Relaxed structures: P63/mcm Sc5Si3(0001) on P63/mmc Re(0001)

1 cell of Sc5Si3(0001) on 9 of Re(0001), with [2-1-10] along [11-20]; the film is strained by +4.7% and +4.7% in the plane and −2.1% along its normal. The learned potential PET-MAD placed the film on the substrate, for up to three pairs of terminations. DFT then relaxed up to 6 Å on each side of the interface, with the rest of the substrate held and the rest of the film rigid, and the same atoms of each slab alone.

The interface (54 Re, 20 Sc and 12 Si atoms), relaxed in r2SCAN+rVV10:
86
Lattice="8.253 0 0 -4.1265 7.1473 0 0 0 35.84" pbc="T T F"
Re 0 1.589 6.549
Re 2.751 1.589 6.549
Re 5.502 1.589 6.549
Re -1.376 3.972 6.549
Re 1.375 3.972 6.549
Re 4.126 3.972 6.549
Re -2.751 6.354 6.549
Re 0 6.354 6.549
Re 2.751 6.354 6.549
Re 1.375 0.795 8.667
Re 4.127 0.795 8.667
Re 6.877 0.795 8.667
Re 0 3.177 8.667
Re 2.751 3.177 8.667
Re 5.502 3.177 8.667
Re -1.375 5.56 8.667
Re 1.375 5.56 8.667
Re 4.127 5.56 8.667
Re 0 1.588 10.929
Re 2.751 1.588 10.929
Re 5.502 1.588 10.929
Re -1.375 3.971 10.929
Re 1.375 3.971 10.929
Re 4.126 3.971 10.929
Re -2.751 6.353 10.929
Re 0 6.353 10.929
Re 2.751 6.353 10.929
Re 1.387 0.786 13.096
Re 4.132 0.798 13.092
Re 6.885 0.787 13.103
Re 0.008 3.173 13.098
Re 2.755 3.173 13.094
Re 5.516 3.168 13.094
Re -1.369 5.555 13.093
Re 1.384 5.554 13.097
Re 4.136 5.554 13.09
Re 4.124 3.971 15.35
Re 0.004 1.591 15.361
Re 2.726 1.574 15.417
Re 5.479 1.588 15.398
Re -1.345 3.949 15.421
Re 1.392 3.992 15.399
Re -2.739 6.332 15.397
Re 0 6.348 15.367
Re 2.76 6.384 15.422
Re 1.312 0.732 17.54
Re 4.133 0.76 17.545
Re 6.863 0.882 17.536
Re 2.815 3.077 17.505
Re 0.089 3.159 17.544
Re 5.559 3.293 17.503
Re 4.021 5.53 17.506
Re -1.342 5.59 17.547
Re 1.354 5.577 17.548
Si 2.616 1.345 19.554
Si -1.071 3.988 19.56
Si 2.617 6.601 19.551
Sc 5.082 2.221 19.867
Sc 2.112 4.033 19.873
Sc -3.066 5.687 19.874
Sc -0.003 1.594 20.472
Sc 0.015 6.368 20.544
Si 5.747 1.177 22.374
Sc 3.089 2.187 22.382
Sc -2.044 3.971 22.388
Si 0.895 3.987 22.387
Sc 3.099 5.776 22.387
Si -2.498 6.784 22.361
Sc 0.008 1.592 23.675
Sc 0.005 6.367 23.692
Sc 5.165 2.206 25.142
Sc 2.078 3.987 25.14
Sc -3.086 5.773 25.141
Si 2.545 1.227 25.165
Si -0.931 3.988 25.167
Si 2.544 6.746 25.166
Sc 0.011 1.604 26.583
Sc 0.012 6.37 26.581
Sc 3.101 2.191 27.811
Sc -2.04 3.987 27.818
Sc 3.103 5.786 27.811
Si 5.781 1.148 28.102
Si 0.864 3.989 28.098
Si -2.475 6.824 28.102
Sc 0.013 1.615 29.339
Sc 0.013 6.37 29.337

The strained slab of P63/mcm Sc5Si3(0001) alone (20 Sc and 12 Si atoms), relaxed in r2SCAN+rVV10:
32
Lattice="8.253 0 0 -4.1265 7.1473 0 0 0 23.04" pbc="T T F"
Si -1.017 3.97 6.649
Si 2.589 6.652 6.65
Si 2.586 1.282 6.67
Sc 5.21 2.114 6.68
Sc 1.995 3.97 6.68
Sc -3.049 5.816 6.674
Sc 0.007 1.587 7.701
Sc 0.013 6.348 7.701
Si 5.753 1.17 9.344
Sc -2.072 3.969 9.344
Si 0.907 3.968 9.345
Sc 3.118 5.737 9.344
Si -2.499 6.768 9.329
Sc 3.117 2.201 9.353
Sc 0.008 1.588 10.737
Sc 0.015 6.35 10.736
Si 2.55 1.214 12.183
Sc 5.169 2.193 12.16
Si -0.926 3.974 12.185
Sc 2.082 3.974 12.158
Sc -3.081 5.759 12.159
Si 2.548 6.733 12.184
Sc 0.016 1.591 13.601
Sc 0.016 6.357 13.599
Sc 3.106 2.177 14.829
Sc -2.035 3.974 14.836
Sc 3.108 5.773 14.829
Si 5.785 1.135 15.12
Si 0.869 3.976 15.116
Si -2.47 6.811 15.12
Sc 0.018 1.602 16.357
Sc 0.018 6.357 16.354

The interface (54 Re, 20 Sc and 12 Si atoms), relaxed in r2SCAN+rVV10:
86
Lattice="8.253 0 0 -4.1265 7.1473 0 0 0 38.4" pbc="T T F"
Re 0 1.589 7.655
Re 2.751 1.589 7.655
Re 5.502 1.589 7.655
Re -1.376 3.972 7.655
Re 1.375 3.972 7.655
Re 4.126 3.972 7.655
Re -2.751 6.354 7.655
Re 0 6.354 7.655
Re 2.751 6.354 7.655
Re 1.375 0.795 9.773
Re 4.127 0.795 9.773
Re 6.877 0.795 9.773
Re 0 3.177 9.773
Re 2.751 3.177 9.773
Re 5.502 3.177 9.773
Re -1.375 5.56 9.773
Re 1.375 5.56 9.773
Re 4.127 5.56 9.773
Re 0 1.588 12.035
Re 2.751 1.588 12.035
Re 5.502 1.588 12.035
Re -1.375 3.971 12.035
Re 1.375 3.971 12.035
Re 4.126 3.971 12.035
Re -2.751 6.353 12.035
Re 0 6.353 12.035
Re 2.751 6.353 12.035
Re 1.367 0.797 14.206
Re 4.129 0.79 14.213
Re 6.88 0.788 14.214
Re 0.002 3.171 14.212
Re 2.755 3.174 14.211
Re 5.502 3.173 14.207
Re -1.382 5.561 14.203
Re 1.386 5.565 14.207
Re 4.135 5.569 14.217
Re 0.022 1.587 16.539
Re 2.734 1.576 16.467
Re 5.523 1.578 16.466
Re -1.347 3.962 16.487
Re 1.386 3.995 16.497
Re 4.127 3.985 16.456
Re -0.006 6.342 16.49
Re -2.752 6.342 16.556
Re 2.758 6.368 16.56
Re 4.164 0.693 18.524
Re 2.676 3.181 18.52
Re 5.577 3.266 18.521
Re 1.42 0.695 18.717
Re 6.944 0.908 18.709
Re 0.017 3.198 18.691
Re 1.365 5.536 18.709
Re 4.017 5.55 18.711
Re -1.344 5.553 18.714
Sc 4.172 2.38 20.429
Si -1.456 2.711 20.77
Si 2.557 4.511 20.805
Si -1.075 7.125 20.797
Sc 1.035 1.88 21.178
Sc -3.058 5.366 21.168
Sc 2.018 7.129 21.151
Sc -0.001 4.796 22.075
Sc 3.94 2.523 22.746
Si 4.979 0.035 23.829
Sc 7.115 1.882 23.8
Sc 2.008 0.057 23.862
Si 1.455 2.846 23.901
Si -2.563 4.472 23.873
Sc 3.014 5.44 23.875
Sc 4.052 2.445 25.29
Sc -0.075 4.826 25.29
Si 3.11 0.095 26.69
Sc 6.109 0.061 26.681
Sc 0.958 1.856 26.681
Si 6.559 2.805 26.687
Si 2.49 4.435 26.686
Sc 5.088 5.421 26.683
Sc -0.072 4.826 28.043
Sc 4.048 2.443 28.316
Sc 2.027 0.082 29.321
Sc 7.107 1.878 29.312
Sc 3.019 5.377 29.313
Si 1.411 2.866 29.523
Si -2.507 4.518 29.519
Si 0.881 7.09 29.522
Sc -0.072 4.832 30.787

The strained slab of P63/mcm Sc5Si3(0001) alone (20 Sc and 12 Si atoms), relaxed in r2SCAN+rVV10:
32
Lattice="8.253 0 0 -4.1265 7.1473 0 0 0 25.6" pbc="T T F"
Sc 4.049 2.471 7.245
Si 3.097 0.205 8.534
Si 6.485 2.779 8.532
Si 2.574 4.432 8.518
Sc 6.035 0.071 8.741
Sc 5.14 5.39 8.738
Sc 0.976 1.948 8.751
Sc -0.079 4.858 9.788
Sc 4.05 2.47 10.032
Sc 1.979 0.091 11.397
Si 4.966 0.058 11.383
Sc 7.135 1.866 11.394
Si 1.49 2.872 11.388
Si -2.571 4.472 11.385
Sc 3.028 5.447 11.391
Sc 4.048 2.471 12.812
Sc -0.079 4.852 12.812
Si 3.105 0.121 14.212
Sc 6.105 0.087 14.204
Sc 0.954 1.882 14.204
Si 6.555 2.831 14.209
Si 2.485 4.461 14.209
Sc 5.084 5.447 14.206
Sc -0.076 4.852 15.566
Sc 4.043 2.47 15.838
Sc 2.023 0.108 16.843
Sc 7.103 1.904 16.835
Sc 3.015 5.403 16.835
Si 1.406 2.892 17.045
Si -2.512 4.544 17.041
Si 0.876 7.116 17.045
Sc -0.076 4.859 18.309

The interface (54 Re, 20 Sc and 12 Si atoms), relaxed in r2SCAN+rVV10:
86
Lattice="8.253 0 0 -4.1265 7.1473 0 0 0 35.84" pbc="T T F"
Re 0 1.589 6.75
Re 2.751 1.589 6.75
Re 5.502 1.589 6.75
Re -1.376 3.972 6.75
Re 1.375 3.972 6.75
Re 4.126 3.972 6.75
Re -2.751 6.354 6.75
Re 0 6.354 6.75
Re 2.751 6.354 6.75
Re 1.375 0.795 8.868
Re 4.127 0.795 8.868
Re 6.877 0.795 8.868
Re 0 3.177 8.868
Re 2.751 3.177 8.868
Re 5.502 3.177 8.868
Re -1.375 5.56 8.868
Re 1.375 5.56 8.868
Re 4.127 5.56 8.868
Re 0 1.588 11.129
Re 2.751 1.588 11.129
Re 5.502 1.588 11.129
Re -1.375 3.971 11.129
Re 1.375 3.971 11.129
Re 4.126 3.971 11.129
Re -2.751 6.353 11.129
Re 0 6.353 11.129
Re 2.751 6.353 11.129
Re 4.108 0.806 13.224
Re -0.011 3.164 13.221
Re 4.131 5.57 13.218
Re 6.883 0.806 13.346
Re 2.751 3.168 13.341
Re -1.388 5.566 13.344
Re 1.368 0.793 13.405
Re 5.498 3.184 13.352
Re 1.372 5.553 13.397
Re 5.444 1.495 15.52
Re -1.283 3.966 15.531
Re 4.093 4.067 15.525
Re -0.064 6.421 15.549
Re 1.338 3.874 15.553
Re 2.845 6.36 15.56
Re -0.009 1.616 15.688
Re 2.771 1.59 15.701
Re -2.769 6.341 15.686
Re 5.499 3.147 17.389
Re 1.366 5.575 17.403
Re 6.827 0.785 17.741
Re 2.804 3.243 17.736
Re -1.346 5.457 17.733
Re 1.39 0.781 17.884
Re 4.048 0.752 18.184
Re 0.069 3.112 18.186
Re 4.157 5.632 18.195
Sc 5.533 3.149 19.668
Sc 1.403 5.512 19.688
Sc 7.688 0.763 20.542
Sc 2.372 2.467 20.527
Sc -1.749 6.221 20.528
Si 4.671 0.767 20.753
Si -0.237 3.599 20.774
Si 3.893 5.093 20.768
Sc 5.526 3.139 22.317
Sc 1.397 5.538 22.323
Sc 3.437 0.768 23.622
Sc 0.375 2.54 23.621
Sc 4.502 6.147 23.617
Si 6.435 0.771 23.697
Si 3.002 3.544 23.685
Si -1.118 5.129 23.693
Sc 5.522 3.153 25.112
Sc 1.397 5.534 25.112
Si 4.586 0.77 26.508
Sc 7.57 0.771 26.492
Sc 2.438 2.573 26.495
Si -0.198 3.532 26.506
Si 3.93 5.155 26.502
Sc -1.689 6.117 26.494
Sc 5.52 3.152 28.138
Sc 1.397 5.529 28.138
Sc 3.575 0.767 29.166
Si 6.591 0.769 29.176
Sc 0.306 2.657 29.162
Si 2.925 3.414 29.184
Si -1.2 5.264 29.18
Sc 4.438 6.037 29.154

The strained slab of P63/mcm Sc5Si3(0001) alone (20 Sc and 12 Si atoms), relaxed in r2SCAN+rVV10:
32
Lattice="8.253 0 0 -4.1265 7.1473 0 0 0 23.04" pbc="T T F"
Sc 5.522 3.152 6.626
Sc 1.373 5.545 6.625
Si 4.607 0.766 7.845
Si -0.233 3.561 7.847
Si 3.896 5.124 7.851
Sc 7.489 0.758 8.182
Sc 2.449 2.619 8.2
Sc -1.681 6.053 8.182
Sc 5.505 3.147 9.398
Sc 1.38 5.53 9.399
Si 6.432 0.765 10.844
Si -1.147 5.141 10.843
Sc 3.441 0.766 10.869
Sc 0.349 2.551 10.868
Si 2.973 3.526 10.852
Sc 4.478 6.132 10.855
Sc 5.508 3.153 12.284
Sc 1.382 5.534 12.284
Si 4.571 0.77 13.679
Sc 7.555 0.771 13.664
Sc 2.424 2.573 13.667
Si -0.212 3.532 13.678
Si 3.915 5.155 13.674
Sc -1.704 6.117 13.665
Sc 5.505 3.152 15.31
Sc 1.382 5.529 15.31
Sc 3.561 0.767 16.338
Si 6.577 0.768 16.348
Sc 0.291 2.657 16.333
Sc 4.423 6.037 16.326
Si 2.911 3.414 16.356
Si -1.214 5.264 16.352
